Relaxed structures from a DFT study of these cases:
- an O vacancy with added NH near the interface of amorphous HfO2 on amorphous In2O3
- an O vacancy near the interface of amorphous HfO2 on amorphous In2O3

They can include metastable forms and reference structures, such as a clean host or a free molecule. Learned potentials proposed many of the starting structures, and made any amorphous part.

A periodic cell (HHf40In52NO157, charge +4), relaxed in r2SCAN:
251
Lattice="11 0 0 0 11 0 0 0 26.2338" pbc="T T T"
O 10.885 9.463 0.045
Hf 5.433 5.578 0.229
Hf 7.688 8.167 0.179
O 5.852 9.515 0.21
O 9.477 7.135 0.28
In 9.737 0.174 0.609
O 1.024 0.785 0.567
O 3.777 6.574 0.555
O 7.672 0.858 0.717
O 10.695 4.604 0.787
In 1.775 5.704 0.755
O 2.575 3.679 0.896
O 2.75 9.7 1.166
In 5.654 0.378 1.344
In 0.709 2.77 1.291
In 4.338 8.382 1.506
O 3.715 1.338 1.584
O 6.406 7.316 1.646
O 8.655 9.355 1.654
O 9.861 1.912 1.87
In 10.675 8.418 1.945
In 7.889 2.84 1.976
O 5.444 4.668 2.008
O 1.506 7.427 2.151
In 2.097 0.174 2.498
O 6.066 2.021 2.6
In 4.152 3.112 2.689
O 1.22 4.975 2.869
In 10.122 5.207 2.894
O 5.377 9.994 3.038
O 8.099 4.715 3.07
In 7.3 9.157 3.191
O 0.15 10.258 3.234
O 1.302 2.007 3.265
In 6.252 6.018 3.398
O 9.976 7.202 3.534
O 4.261 7.404 3.473
In 10.238 1.423 3.932
In 2.32 6.536 3.884
O 8.241 2.065 4.037
O 3.485 4.502 4.23
In 6.394 1.076 4.549
O 10.371 3.614 4.487
O 7.116 7.594 4.45
O 2.696 10.579 4.515
O 4.425 2.041 4.61
In 1.502 3.69 4.635
O 7.818 10.481 4.69
In 4.263 9.059 4.842
In 0.825 9.665 5.181
In 8.265 3.793 5.256
O 6.357 5.13 5.338
In 8.969 7.377 5.38
O 2.273 8.095 5.393
O 1.313 5.611 5.667
In 4.812 3.79 5.814
O 10.329 0.555 5.877
In 3.343 0.941 6.041
O 9.021 5.511 6.136
O 5.269 10.754 6.123
O 6.73 2.548 6.173
O 1.787 2.397 6.272
O 10.278 8.776 6.31
In 8.744 10.23 6.497
O 4.691 7.993 6.646
In 2.757 6.648 7.011
In 10.772 5.083 7.108
In 6.131 6.429 7.064
O 7.695 8.124 7.083
O 4.316 5.236 7.32
In 0.243 1.695 7.43
O 4.242 2.392 7.416
O 1.106 10.439 7.374
O 9.752 3.162 7.47
H 2.912 9.669 7.585
N 2.52 10.615 7.636
In 6.097 1.468 7.809
In 5.796 9.424 7.859
O 1.615 4.886 8.15
O 7.599 10.917 8.101
O 10.323 6.719 8.501
In 3.015 3.511 8.614
O 7.376 5.28 8.581
In 0.318 8.747 8.601
O 1.984 7.559 8.678
O 4.847 0.058 8.983
In 8.315 7.28 9.017
O 6.061 7.738 9.066
O 1.452 1.995 9.259
In 8.732 3.536 9.322
O 6.675 2.474 9.549
O 9.508 9.141 9.552
In 2.668 0.248 9.716
In 0.954 5.902 9.838
O 10.515 4.331 10.004
In 6.07 4.566 10.08
O 4.098 4.126 10.225
In 8.449 10.858 10.157
O 1.306 9.836 10.357
O 9.363 1.76 10.515
In 5.563 0.967 10.826
O 6.557 10.041 10.92
In 0.343 2.768 11.086
O 7.993 7.376 11.119
In 5.665 8.03 11.118
O 3.588 1.142 11.343
O 7.853 4.28 11.276
O 3.581 7.426 11.271
O 0.456 7.132 11.427
O 1.732 4.719 11.549
O 5.772 5.945 11.652
In 9.734 8.288 11.812
In 1.973 8.58 11.875
In 3.726 5.4 11.997
O 8.979 10.246 12.119
O 6.81 1.227 12.404
In 8.323 2.641 12.451
In 7.68 5.916 12.669
O 1.013 1.606 12.76
O 10.244 3.652 12.858
In 0.237 5.481 12.95
In 3.031 2.254 13.072
O 4.494 3.671 13.11
O 5.836 8.603 13.199
In 7.093 10.276 13.199
O 0.236 9.003 13.297
O 9.507 6.774 13.394
O 3.109 9.06 13.549
In 10.259 10.789 13.674
O 9.282 1.569 14.03
O 3.959 6.078 14.142
O 7.223 3.388 14.211
O 1.599 3.957 14.221
O 6.711 5.926 14.512
O 3.696 0.976 14.583
Hf 0.154 2.627 14.587
Hf 4.454 8.062 14.697
O 8.853 9.337 14.671
Hf 5.432 4.225 14.817
O 0.807 6.418 14.757
In 2.243 10.442 14.797
O 6.926 0.296 15.118
O 0.532 0.555 15.187
Hf 10.43 7.903 15.164
Hf 2.454 5.463 15.535
Hf 7.974 2.151 15.655
O 9.697 3.559 15.684
O 6.251 8.381 15.663
O 1.123 8.893 15.781
O 3.612 3.808 15.918
O 3.848 9.72 16.094
Hf 4.929 0.62 16.218
O 9.187 6.405 16.2
O 5.917 2.546 16.275
O 3.342 7.182 16.316
Hf 7.157 6.718 16.371
Hf 8.084 10.014 16.497
O 9.209 0.717 16.603
O 0.951 2.485 16.596
O 5.717 5.288 16.69
O 9.891 8.951 16.967
Hf 9.402 4.68 17.317
O 1.819 5.049 17.401
Hf 2.344 8.562 17.398
Hf 0.141 0.857 17.459
O 8.055 3.167 17.516
O 6.298 10.752 17.477
O 3.606 1.101 17.614
O 7.512 8.349 17.625
Hf 2.61 3.115 17.672
Hf 6.272 3.951 18.04
O 1.343 10.335 18.029
O 0.808 7.444 18.139
O 7.663 5.596 18.233
O 4.443 3.363 18.574
O 10.655 4.459 18.791
O 8.562 10.224 18.832
O 10.072 1.587 19.05
O 1.508 1.683 18.974
Hf 10.211 8.62 19.001
Hf 6.58 9.687 19.145
O 3.215 9.044 19.215
Hf 2.93 0.15 19.437
Hf 1.283 5.812 19.375
O 5.838 7.875 19.482
O 3.214 6.251 19.636
O 2.164 3.883 19.656
O 9.058 7.268 19.838
O 4.985 10.761 19.905
O 6.147 4.487 20.086
Hf 0.246 2.949 20.165
Hf 7.16 6.415 20.216
Hf 8.964 0.571 20.442
O 10.554 9.991 20.411
Hf 4.112 3.672 20.54
O 7.231 1.797 20.585
O 0.485 7.517 20.611
Hf 4.041 7.671 20.595
O 3.651 1.703 20.821
O 7.212 10.25 21.058
O 0.316 4.943 21.186
O 8.464 5.149 21.262
O 1.982 10.716 21.254
O 9.598 2.495 21.359
Hf 5.647 0.786 21.552
O 5.498 6.63 21.575
Hf 7.496 3.485 21.819
Hf 9.91 6.552 21.848
Hf 0.891 9.109 21.856
O 1.079 2.484 22.035
O 3.211 4.723 21.99
O 7.836 7.59 21.978
O 5.404 2.854 22.138
O 2.787 8.022 22.138
O 9.296 0.159 22.411
O 10.025 8.53 22.685
O 4.273 10.912 22.728
Hf 2.501 1.069 22.829
Hf 8.058 9.565 22.892
Hf 1.33 4.454 23.045
O 6.506 4.762 23.205
O 0.624 6.457 23.213
Hf 10.249 1.794 23.308
Hf 6.576 6.77 23.404
O 6.787 0.311 23.508
O 8.25 2.785 23.515
Hf 4.471 4.395 23.596
O 6.19 8.804 23.654
O 0.821 0.537 23.794
O 3.027 2.82 23.8
O 9.162 6.27 23.889
O 1.164 8.969 23.934
O 4.652 6.4 24.128
Hf 2.65 7.277 24.123
O 10.815 3.654 24.157
O 2.535 5.214 24.487
Hf 5.037 10.284 24.534
Hf 10.459 7.842 24.729
O 8.602 9.036 24.817
O 3.137 0.438 24.864
O 9.364 1.109 25.026
O 3.518 8.918 24.979
Hf 7.43 1.757 25.073
In 9.348 4.759 25.354
O 5.463 1.149 25.546
O 4.957 3.897 25.51
O 6.935 6.527 25.462
Hf 1.783 10.129 25.576
O 1.203 7.191 25.655
In 3.554 2.271 25.843
O 7.833 3.555 26.167

A periodic cell (HHf40In52NO157, charge +2), relaxed in r2SCAN:
251
Lattice="11 0 0 0 11 0 0 0 26.2338" pbc="T T T"
O 7.81 3.717 0.021
O 9.576 7.124 0.226
Hf 7.74 8.118 0.188
Hf 5.8 5.363 0.347
O 5.863 9.405 0.312
O 0.052 4.584 0.447
In 1.917 5.655 0.453
O 4.061 6.319 0.484
In 9.86 0.247 0.624
O 1.097 0.844 0.592
O 7.758 0.913 0.754
O 2.773 3.659 1.015
O 2.77 9.681 1.114
In 4.215 8.222 1.244
In 5.771 0.31 1.414
In 0.811 2.921 1.458
O 3.83 1.249 1.617
O 6.755 6.997 1.609
O 8.736 9.348 1.608
In 10.811 8.266 1.807
O 9.96 1.984 1.917
O 1.624 7.184 2.003
In 7.978 2.839 2.073
O 5.665 4.534 2.157
In 2.174 0.153 2.466
O 6.161 1.976 2.681
In 4.241 3.035 2.719
O 1.072 4.707 2.975
O 0.276 10.146 3.048
O 8.316 4.63 3.24
O 1.436 1.936 3.342
O 4.362 7.461 3.265
In 7.595 9.177 3.276
O 5.732 10.166 3.275
In 6.513 5.944 3.456
In 10.25 5.336 3.688
In 2.47 6.354 3.706
O 10.115 7.466 3.708
In 10.374 1.373 3.935
O 8.347 1.896 4.106
O 3.541 4.488 4.208
O 7.153 7.615 4.475
In 6.468 0.905 4.567
O 2.766 10.498 4.578
O 4.398 1.996 4.659
In 4.372 8.997 4.74
In 1.624 3.563 4.757
O 10.489 3.361 4.854
In 0.858 9.429 4.93
O 8.114 10.315 4.931
O 2.342 7.941 5.18
In 8.348 3.628 5.399
O 6.449 5.064 5.427
O 1.275 5.543 5.617
In 8.945 7.572 5.569
O 10.906 0.429 5.728
O 9.285 5.548 5.73
In 4.886 3.715 5.805
In 3.385 0.841 6.138
O 5.363 10.736 6.119
O 6.774 2.448 6.163
O 10.465 8.806 6.438
O 1.909 2.422 6.546
O 4.707 7.956 6.568
In 9.179 10.532 6.654
In 2.667 6.684 6.936
In 10.752 5.065 7.12
In 6.027 6.328 7.137
O 4.196 5.19 7.228
O 7.655 7.869 7.199
In 0.182 1.748 7.509
O 4.347 2.368 7.456
O 9.607 3.181 7.456
In 6.127 1.358 7.781
In 5.98 9.279 7.757
O 7.572 10.827 8.028
H 3.068 9.762 8.111
O 1.596 4.986 8.17
N 3.265 10.769 8.187
O 10.217 6.665 8.443
O 10.386 10.996 8.393
In 2.977 3.517 8.493
O 1.844 7.738 8.522
O 7.289 5.122 8.608
In 0.12 8.841 8.628
O 4.641 10.779 8.757
In 8.227 7.099 9.14
O 5.946 7.588 9.055
O 1.363 2.176 9.351
In 8.649 3.511 9.362
O 6.549 2.328 9.591
O 9.357 8.879 9.726
In 0.879 5.987 9.823
O 10.417 4.406 9.941
In 2.177 0.374 10.003
In 8.599 10.838 10.007
O 3.968 4.123 10.188
In 5.957 4.455 10.151
O 1.068 9.776 10.506
O 9.273 1.814 10.594
O 6.536 10.039 10.56
In 5.5 0.823 10.816
In 0.257 2.935 11.129
In 5.597 8.004 11.093
O 7.839 7.293 11.212
O 3.468 7.403 11.223
O 7.753 4.234 11.287
O 3.548 1.083 11.355
O 0.352 7.131 11.45
O 1.621 4.762 11.554
O 5.671 5.897 11.676
In 9.595 8.269 11.85
In 3.627 5.408 11.985
In 1.9 8.523 11.964
O 8.894 10.281 12.08
In 8.193 2.569 12.432
O 6.649 1.159 12.468
O 0.98 1.644 12.694
In 7.587 5.844 12.75
O 10.151 3.695 12.862
In 0.136 5.524 12.99
In 2.997 2.272 13.071
O 4.435 3.701 13.108
O 5.765 8.698 13.102
O 0.13 8.998 13.317
In 7.082 10.273 13.281
O 9.415 6.786 13.435
O 3.093 9.083 13.556
In 10.217 10.838 13.598
O 9.216 1.604 14.011
O 3.923 6.105 14.136
O 7.175 3.52 14.162
O 1.538 3.982 14.221
O 3.636 1.034 14.603
Hf 0.094 2.659 14.583
O 6.618 6.063 14.571
Hf 4.509 8.107 14.711
O 8.769 9.409 14.661
Hf 5.361 4.337 14.822
O 0.741 6.46 14.764
In 2.228 10.467 14.818
O 0.478 0.574 15.119
O 6.869 0.388 15.154
Hf 10.426 8.018 15.182
Hf 2.403 5.531 15.524
Hf 7.915 2.25 15.632
O 9.665 3.656 15.645
O 1.182 8.871 15.709
O 6.21 8.49 15.761
O 3.561 3.879 15.912
O 3.856 9.775 16.067
Hf 4.904 0.647 16.208
O 5.88 2.639 16.256
O 9.176 6.551 16.255
O 3.337 7.216 16.311
Hf 7.114 6.87 16.456
Hf 8.052 10.103 16.516
O 9.129 0.856 16.576
O 0.886 2.47 16.581
O 5.673 5.385 16.716
O 10.011 9.356 16.893
Hf 9.374 4.762 17.29
Hf 0.078 0.817 17.422
O 1.724 5.084 17.368
Hf 2.264 8.561 17.373
O 8.024 3.255 17.481
O 6.235 10.756 17.493
O 3.643 1.199 17.63
Hf 2.55 3.154 17.656
O 7.792 8.398 17.75
O 1.496 10.45 17.865
Hf 6.224 4.015 18.014
O 0.652 7.509 18.09
O 7.635 5.642 18.241
O 4.38 3.475 18.549
O 10.595 4.483 18.784
Hf 9.935 8.644 18.827
O 8.483 10.4 18.813
O 1.478 1.71 18.948
O 10.06 1.602 19.043
Hf 6.566 9.7 19.14
O 3.155 9.085 19.178
O 5.824 7.865 19.338
Hf 2.913 0.185 19.377
Hf 1.2 5.856 19.354
O 3.134 6.307 19.541
O 2.118 3.925 19.639
O 9.045 7.225 19.89
O 4.954 10.736 19.921
Hf 0.224 2.965 20.143
O 6.126 4.483 20.082
Hf 7.142 6.422 20.202
O 10.512 9.942 20.24
Hf 8.939 0.622 20.438
Hf 4.089 3.691 20.527
Hf 4.023 7.705 20.473
O 7.205 1.819 20.6
O 0.492 7.455 20.604
O 3.67 1.725 20.781
O 7.193 10.264 21.067
O 0.279 4.935 21.184
O 1.928 10.789 21.211
O 8.429 5.154 21.271
O 9.577 2.512 21.359
Hf 5.623 0.802 21.534
O 5.478 6.685 21.464
Hf 0.859 9.122 21.708
Hf 7.453 3.513 21.839
Hf 9.904 6.547 21.825
O 1.089 2.492 22
O 3.196 4.735 21.983
O 7.807 7.609 21.993
O 2.792 8.113 22.009
O 5.373 2.87 22.154
O 9.34 0.145 22.385
O 10.033 8.541 22.616
O 4.271 10.941 22.741
Hf 2.475 1.086 22.829
Hf 8.073 9.571 22.888
Hf 1.325 4.463 23.013
O 6.455 4.816 23.177
O 0.711 6.5 23.167
Hf 10.238 1.819 23.301
Hf 6.447 6.839 23.34
O 6.805 0.355 23.545
O 8.21 2.818 23.539
Hf 4.449 4.411 23.62
O 6.182 8.867 23.643
O 3.006 2.835 23.822
O 1.188 9.076 23.798
O 0.825 0.634 23.852
O 9.296 6.281 23.88
O 4.53 6.468 23.878
O 10.772 3.685 24.025
Hf 2.636 7.34 23.959
O 2.512 5.239 24.517
Hf 5.049 10.323 24.533
Hf 10.511 7.884 24.65
O 8.63 9.016 24.786
O 3.165 0.443 24.866
O 9.366 1.169 25.041
O 3.553 8.908 24.953
Hf 7.435 1.796 25.107
O 6.912 6.574 25.348
In 9.457 4.804 25.377
O 5.053 3.835 25.482
Hf 1.791 10.12 25.544
O 5.512 1.094 25.624
O 1.319 7.388 25.588
In 3.583 2.237 25.886
O 10.904 9.503 26.227

A periodic cell (HHf40In52NO157), relaxed in r2SCAN:
251
Lattice="11 0 0 0 11 0 0 0 26.2338" pbc="T T T"
O 10.877 9.509 0.011
O 9.516 7.161 0.241
Hf 7.704 8.173 0.194
O 5.86 9.489 0.216
Hf 5.527 5.519 0.338
O 0.002 4.599 0.411
In 1.808 5.726 0.507
In 9.849 0.259 0.632
O 1.069 0.85 0.572
O 3.869 6.505 0.635
O 7.743 0.888 0.748
O 2.734 3.698 0.996
O 2.799 9.663 1.108
In 5.741 0.343 1.369
In 0.782 2.929 1.408
In 4.376 8.357 1.523
O 3.791 1.277 1.585
O 6.442 7.266 1.701
O 8.646 9.342 1.66
O 9.901 2.032 1.878
In 10.688 8.34 1.9
In 7.914 2.895 2.011
O 5.622 4.599 2.103
O 1.425 7.202 2.085
In 2.118 0.151 2.432
O 6.115 1.984 2.652
In 4.215 3.048 2.694
O 8.329 4.803 2.832
O 1.025 4.708 2.921
O 0.175 10.199 3.047
O 5.552 10.043 3.12
O 1.358 1.955 3.298
In 7.455 9.137 3.316
In 6.619 5.888 3.442
O 4.048 7.574 3.504
In 10.163 5.351 3.59
In 2.388 6.305 3.677
O 9.949 7.455 3.709
In 10.258 1.538 3.903
O 8.24 2.138 4.104
O 3.54 4.464 4.157
O 2.68 10.555 4.429
O 7.106 7.563 4.533
In 6.351 0.978 4.583
O 4.355 1.97 4.667
In 1.613 3.592 4.682
O 10.48 3.496 4.826
In 4.273 9.105 4.892
O 7.869 10.477 4.859
In 0.707 9.793 5.062
O 6.463 4.945 5.402
O 1.432 5.764 5.524
O 10.597 0.565 5.673
In 8.318 3.574 5.651
O 9.243 5.506 5.65
In 8.947 7.53 5.65
In 4.822 3.674 5.839
O 2.198 8.477 5.924
O 5.122 10.663 6.143
In 3.182 0.837 6.167
O 6.708 2.337 6.272
O 10.284 8.95 6.416
O 1.84 2.608 6.473
O 4.649 7.864 6.638
H 2.293 9.137 6.667
In 8.919 10.579 6.653
In 10.79 4.943 6.977
In 6.057 6.3 7.143
In 2.688 6.676 7.112
O 7.583 7.861 7.202
O 4.229 5.15 7.255
O 9.637 3.119 7.435
O 4.218 2.309 7.477
In 0.355 1.528 7.557
N 1.835 10.796 7.556
In 5.987 1.323 7.919
In 5.726 9.273 7.915
O 1.57 5 8.107
O 7.367 10.71 8.076
O 10.107 6.461 8.257
O 10.028 0.124 8.392
In 2.947 3.555 8.558
O 7.303 5.102 8.58
In 0.396 9.289 8.579
O 1.718 7.66 8.684
O 4.727 10.887 9.02
In 8.3 7.135 9.089
O 5.943 7.572 9.127
O 1.492 2.164 9.394
In 8.704 3.458 9.353
In 2.637 0.28 9.55
O 6.627 2.342 9.632
In 0.693 6.052 9.72
O 9.588 8.829 9.691
O 10.435 4.373 9.987
In 8.625 10.771 10.001
O 4.039 4.188 10.171
In 6.035 4.458 10.17
O 1.298 9.989 10.511
O 9.339 1.787 10.653
O 6.7 9.952 10.842
In 5.579 0.744 10.878
In 0.351 2.892 11.096
O 7.94 7.263 11.182
In 5.699 7.96 11.183
O 3.594 1.073 11.296
O 7.83 4.232 11.291
O 3.588 7.415 11.279
O 1.667 4.719 11.531
O 0.466 7.13 11.477
O 5.742 5.856 11.748
In 9.699 8.252 11.819
In 2.001 8.586 11.861
In 3.652 5.399 11.96
O 9.041 10.271 12.068
In 8.267 2.558 12.427
O 6.719 1.153 12.515
O 0.98 1.613 12.75
In 7.688 5.82 12.749
O 10.219 3.679 12.872
In 3.069 2.183 12.988
In 0.231 5.503 12.97
O 4.427 3.687 13.121
O 5.829 8.661 13.199
In 7.21 10.229 13.244
In 10.526 0.016 13.282
O 0.193 9.051 13.316
O 9.499 6.781 13.42
O 3.111 9.073 13.562
O 9.272 1.563 14.013
O 7.194 3.499 14.151
O 3.983 6.083 14.175
O 1.556 3.991 14.252
O 3.658 1.011 14.591
Hf 0.121 2.671 14.608
O 6.725 6.027 14.582
Hf 4.515 8.098 14.722
O 8.708 9.274 14.698
Hf 5.385 4.336 14.801
O 0.786 6.479 14.752
In 2.24 10.439 14.832
O 0.502 0.561 15.132
Hf 10.442 8.05 15.128
O 6.893 0.371 15.153
Hf 2.421 5.528 15.532
Hf 7.934 2.229 15.606
O 9.674 3.658 15.647
O 1.195 8.854 15.742
O 3.582 3.872 15.936
O 6.151 8.432 15.863
O 3.855 9.774 16.092
Hf 4.923 0.639 16.191
O 5.895 2.628 16.25
O 9.24 6.555 16.283
O 3.338 7.203 16.341
Hf 7.151 6.852 16.438
Hf 8.078 10.099 16.486
O 9.132 0.859 16.59
O 0.884 2.465 16.61
O 5.694 5.378 16.705
O 10.053 9.42 16.904
Hf 9.396 4.758 17.289
Hf 0.083 0.772 17.393
O 1.732 5.081 17.383
Hf 2.276 8.546 17.394
O 8.032 3.254 17.468
O 6.242 10.735 17.478
O 3.66 1.196 17.624
Hf 2.566 3.144 17.648
O 7.842 8.39 17.763
O 1.529 10.44 17.882
Hf 6.235 4.008 17.998
O 0.66 7.513 18.15
O 7.646 5.635 18.245
O 4.394 3.468 18.561
O 10.604 4.472 18.8
Hf 9.905 8.635 18.795
O 8.473 10.402 18.818
O 10.083 1.569 19.038
O 1.498 1.694 18.958
Hf 6.568 9.689 19.118
O 3.171 9.056 19.217
Hf 2.923 0.176 19.369
Hf 1.205 5.846 19.377
O 5.839 7.849 19.382
O 2.124 3.913 19.648
O 3.154 6.272 19.588
O 9.072 7.19 19.898
O 4.963 10.744 19.901
Hf 0.239 2.942 20.131
O 6.134 4.483 20.086
Hf 7.149 6.411 20.21
O 10.498 9.901 20.237
Hf 8.94 0.612 20.423
Hf 4.082 3.697 20.528
Hf 4.035 7.678 20.515
O 7.204 1.808 20.589
O 0.524 7.418 20.677
O 3.669 1.726 20.782
O 7.181 10.249 21.055
O 0.285 4.921 21.201
O 1.929 10.77 21.21
O 9.584 2.497 21.337
O 8.426 5.143 21.299
Hf 5.617 0.792 21.524
O 5.488 6.654 21.532
Hf 0.845 9.116 21.717
Hf 7.448 3.494 21.826
Hf 9.899 6.54 21.837
O 1.09 2.484 22.003
O 3.193 4.742 22.006
O 7.804 7.605 21.981
O 2.793 8.071 22.046
O 5.37 2.868 22.151
O 9.333 0.126 22.366
O 10.012 8.535 22.637
O 4.26 10.939 22.724
Hf 2.471 1.071 22.824
Hf 8.044 9.565 22.869
Hf 1.31 4.454 23.033
O 6.473 4.776 23.223
O 0.621 6.458 23.248
Hf 10.236 1.793 23.28
Hf 6.524 6.793 23.388
O 6.789 0.314 23.511
O 8.21 2.752 23.492
Hf 4.452 4.404 23.623
O 6.171 8.822 23.637
O 0.817 0.608 23.823
O 2.997 2.831 23.827
O 1.16 9.051 23.8
O 9.162 6.3 23.889
O 10.742 3.666 24.015
O 4.587 6.432 24.017
Hf 2.642 7.328 23.991
O 2.493 5.25 24.531
Hf 5.043 10.308 24.524
Hf 10.474 7.888 24.674
O 8.583 9.029 24.797
O 3.144 0.425 24.872
O 3.54 8.92 24.882
O 9.373 1.114 25.016
Hf 7.451 1.766 25.09
In 9.4 4.785 25.344
O 4.965 3.91 25.531
O 6.881 6.56 25.462
O 5.496 1.146 25.575
O 1.305 7.438 25.601
Hf 1.8 10.063 25.557
In 3.545 2.243 25.874
O 7.855 3.584 26.153

A periodic cell (HHf40In52NO157, charge +1, net moment 1 μB), relaxed in r2SCAN:
251
Lattice="11 0 0 0 11 0 0 0 26.2338" pbc="T T T"
O 7.813 3.704 0.006
O 9.572 7.114 0.215
Hf 7.739 8.114 0.189
Hf 5.786 5.369 0.343
O 5.86 9.403 0.288
O 0.053 4.582 0.437
In 1.915 5.657 0.462
O 4.054 6.33 0.468
In 9.862 0.243 0.622
O 1.097 0.836 0.58
O 7.757 0.905 0.743
O 2.77 3.659 1.005
O 2.776 9.677 1.103
In 4.226 8.221 1.263
In 5.769 0.307 1.404
In 0.81 2.922 1.458
O 3.826 1.247 1.605
O 6.735 7 1.596
O 8.734 9.343 1.598
In 10.815 8.268 1.812
O 9.957 1.984 1.903
O 1.631 7.186 2.003
In 7.975 2.844 2.071
O 5.654 4.538 2.147
In 2.173 0.148 2.463
O 6.155 1.978 2.661
In 4.238 3.031 2.719
O 1.071 4.706 2.965
O 0.27 10.145 3.036
O 8.306 4.641 3.216
O 5.729 10.159 3.247
O 1.433 1.935 3.33
O 4.364 7.445 3.268
In 7.602 9.191 3.281
In 6.501 5.947 3.454
In 10.241 5.332 3.673
In 2.458 6.353 3.719
O 10.106 7.46 3.69
In 10.364 1.373 3.929
O 8.336 1.91 4.09
O 3.539 4.477 4.205
O 7.154 7.619 4.464
In 6.457 0.907 4.56
O 2.764 10.504 4.559
O 4.409 1.983 4.657
In 4.363 8.994 4.737
O 10.484 3.361 4.836
In 1.62 3.558 4.756
In 0.857 9.451 4.939
O 8.094 10.34 4.933
O 2.338 7.951 5.18
In 8.347 3.628 5.404
O 6.452 5.05 5.42
O 1.286 5.544 5.611
In 8.948 7.571 5.562
O 10.896 0.433 5.724
O 9.29 5.549 5.715
In 4.883 3.704 5.806
In 3.384 0.829 6.143
O 5.343 10.695 6.089
O 6.777 2.432 6.164
O 10.453 8.813 6.437
O 1.915 2.415 6.538
O 4.698 7.918 6.558
In 9.167 10.539 6.661
In 2.679 6.688 6.94
In 10.756 5.083 7.116
In 6.035 6.311 7.14
O 4.202 5.173 7.24
O 7.648 7.86 7.186
In 0.179 1.76 7.508
O 4.35 2.353 7.46
O 9.606 3.206 7.454
In 5.974 9.27 7.702
In 6.141 1.368 7.8
O 7.554 10.809 8.062
O 1.598 4.987 8.17
H 3.106 9.75 8.151
N 3.302 10.757 8.216
O 10.376 0.009 8.399
O 10.214 6.676 8.445
In 2.987 3.522 8.496
O 1.846 7.733 8.532
O 7.29 5.145 8.617
In 0.124 8.852 8.619
O 4.686 10.779 8.769
In 8.222 7.125 9.145
O 5.957 7.635 9.068
O 1.369 2.185 9.355
In 8.662 3.537 9.366
O 6.56 2.355 9.601
O 9.361 8.891 9.733
In 0.885 6 9.82
In 2.18 0.379 10
O 10.425 4.425 9.966
In 8.623 10.859 10.012
O 3.976 4.121 10.201
In 5.965 4.472 10.16
O 1.064 9.785 10.512
O 9.281 1.839 10.607
O 6.539 10.072 10.739
In 5.499 0.877 10.826
In 0.266 2.937 11.134
In 5.589 8.024 11.105
O 7.838 7.32 11.226
O 3.47 7.41 11.227
O 7.763 4.268 11.301
O 3.54 1.086 11.37
O 0.357 7.137 11.458
O 1.629 4.769 11.564
O 5.67 5.913 11.685
In 9.604 8.285 11.851
In 3.629 5.413 11.988
In 1.903 8.535 11.961
O 8.917 10.306 12.084
In 8.207 2.6 12.439
O 6.631 1.235 12.493
O 0.979 1.653 12.717
In 7.584 5.876 12.757
O 10.161 3.703 12.877
In 0.139 5.533 12.984
In 2.998 2.28 13.076
O 4.44 3.706 13.12
O 5.773 8.674 13.14
In 7.05 10.299 13.191
O 0.136 9.005 13.328
O 9.421 6.798 13.444
O 3.098 9.074 13.564
In 10.2 10.834 13.63
O 9.217 1.615 14.019
O 3.926 6.103 14.147
O 7.184 3.539 14.186
O 1.548 3.982 14.232
O 3.63 1.032 14.606
Hf 0.101 2.661 14.583
O 6.613 6.075 14.583
Hf 4.516 8.103 14.722
O 8.765 9.393 14.656
Hf 5.364 4.34 14.826
O 0.741 6.454 14.77
In 2.224 10.461 14.811
O 6.863 0.376 15.137
O 0.477 0.57 15.135
Hf 10.424 8.013 15.178
Hf 2.404 5.528 15.527
Hf 7.91 2.24 15.629
O 9.67 3.65 15.655
O 1.182 8.866 15.712
O 6.203 8.485 15.801
O 3.564 3.877 15.921
O 3.85 9.773 16.072
Hf 4.904 0.641 16.2
O 5.877 2.629 16.261
O 9.175 6.544 16.262
O 3.336 7.208 16.327
Hf 7.113 6.863 16.467
Hf 8.042 10.091 16.495
O 9.122 0.843 16.571
O 0.888 2.467 16.587
O 5.673 5.377 16.727
O 10.01 9.357 16.886
Hf 9.375 4.755 17.291
Hf 0.074 0.81 17.415
O 1.722 5.079 17.371
Hf 2.261 8.558 17.372
O 8.024 3.246 17.483
O 6.236 10.754 17.488
O 3.642 1.192 17.629
Hf 2.551 3.149 17.655
O 7.806 8.393 17.759
O 1.49 10.446 17.871
Hf 6.226 4.004 18.017
O 0.647 7.506 18.093
O 7.635 5.633 18.247
O 4.383 3.462 18.553
O 10.595 4.478 18.786
Hf 9.923 8.642 18.815
O 8.481 10.401 18.81
O 10.059 1.598 19.038
O 1.479 1.705 18.951
Hf 6.567 9.698 19.132
O 3.156 9.082 19.178
O 5.827 7.861 19.333
Hf 2.913 0.181 19.373
Hf 1.199 5.852 19.353
O 3.134 6.305 19.539
O 2.12 3.92 19.638
O 9.05 7.216 19.887
O 4.955 10.731 19.919
Hf 0.226 2.959 20.14
O 6.125 4.476 20.085
Hf 7.143 6.418 20.201
O 10.506 9.933 20.235
Hf 8.94 0.616 20.432
Hf 4.089 3.682 20.528
Hf 4.024 7.702 20.47
O 7.204 1.813 20.594
O 0.499 7.445 20.61
O 3.667 1.718 20.783
O 7.194 10.258 21.06
O 0.28 4.928 21.183
O 1.925 10.783 21.207
O 8.431 5.146 21.267
O 9.577 2.506 21.353
Hf 5.626 0.792 21.537
O 5.479 6.681 21.46
Hf 0.858 9.116 21.704
Hf 7.453 3.506 21.833
Hf 9.906 6.54 21.822
O 1.089 2.488 21.996
O 3.196 4.731 21.979
O 7.807 7.603 21.986
O 2.794 8.107 22.006
O 5.373 2.86 22.153
O 9.34 0.139 22.379
O 10.031 8.536 22.611
O 4.268 10.933 22.734
Hf 2.475 1.08 22.824
Hf 8.07 9.567 22.882
Hf 1.325 4.456 23.013
O 6.454 4.811 23.168
O 0.708 6.491 23.168
Hf 10.236 1.814 23.297
Hf 6.451 6.834 23.338
O 6.802 0.348 23.531
O 8.208 2.807 23.53
Hf 4.448 4.407 23.617
O 6.177 8.862 23.625
O 0.823 0.628 23.844
O 3.003 2.831 23.817
O 1.185 9.07 23.792
O 9.29 6.276 23.87
O 4.532 6.463 23.873
O 10.769 3.68 24.019
Hf 2.636 7.334 23.958
O 2.514 5.235 24.513
Hf 5.048 10.314 24.53
Hf 10.509 7.88 24.646
O 8.622 9.007 24.777
O 3.164 0.439 24.858
O 3.55 8.907 24.935
O 9.365 1.16 25.034
Hf 7.435 1.795 25.108
O 6.915 6.567 25.341
In 9.455 4.807 25.377
O 5.051 3.834 25.476
Hf 1.791 10.115 25.542
O 5.512 1.093 25.611
O 1.318 7.383 25.583
In 3.58 2.232 25.883
O 10.901 9.495 26.215
